Relaxed structures: Im-3m Mo(110) on Fm-3m BaO(100)

9 cells of Mo(110) on 4 of BaO(100), with [1-1-1] along [011]; the film is strained by +1.1% and −4.6% in the plane and +1.2% along its normal. The learned potential PET-MAD placed the film on the substrate, for up to three pairs of terminations. DFT then relaxed up to 6 Å on each side of the interface, with the rest of the substrate held and the rest of the film rigid, and the same atoms of each slab alone.

The strained slab of Im-3m Mo(110) alone (Mo54), relaxed in r2SCAN+rVV10:
54
Lattice="7.8013 0 0 0 7.8013 0 0 0 25.6" pbc="T T F"
Mo 1.788 0.587 7.246
Mo 4.386 0.588 7.246
Mo 6.989 0.587 7.246
Mo 0.92 3.187 7.246
Mo 3.522 3.187 7.246
Mo 6.12 3.188 7.245
Mo 0.053 5.788 7.246
Mo 2.653 5.788 7.245
Mo 5.256 5.788 7.245
Mo 0.047 1.879 9.405
Mo 2.647 1.88 9.407
Mo 5.248 1.879 9.407
Mo 1.78 4.48 9.405
Mo 4.381 4.48 9.405
Mo 6.981 4.48 9.406
Mo 0.914 7.08 9.406
Mo 3.515 7.08 9.405
Mo 6.115 7.08 9.406
Mo 1.783 0.583 11.676
Mo 4.384 0.583 11.676
Mo 6.984 0.583 11.676
Mo 0.916 3.183 11.676
Mo 3.516 3.183 11.676
Mo 6.117 3.183 11.676
Mo 0.05 5.784 11.677
Mo 2.65 5.783 11.676
Mo 5.25 5.784 11.676
Mo 0.05 1.883 13.922
Mo 2.65 1.883 13.922
Mo 5.25 1.883 13.922
Mo 1.783 4.483 13.922
Mo 4.384 4.483 13.922
Mo 6.984 4.483 13.922
Mo 0.916 7.083 13.922
Mo 3.517 7.083 13.922
Mo 6.117 7.083 13.922
Mo 1.783 0.582 16.168
Mo 4.383 0.582 16.168
Mo 6.984 0.582 16.168
Mo 0.916 3.182 16.168
Mo 3.516 3.182 16.168
Mo 6.117 3.182 16.168
Mo 0.049 5.782 16.168
Mo 2.65 5.782 16.168
Mo 5.25 5.782 16.168
Mo 0.048 1.881 18.342
Mo 2.648 1.881 18.342
Mo 5.248 1.881 18.342
Mo 1.781 4.482 18.342
Mo 4.382 4.482 18.342
Mo 6.982 4.482 18.342
Mo 0.914 7.082 18.342
Mo 3.515 7.082 18.342
Mo 6.115 7.082 18.342
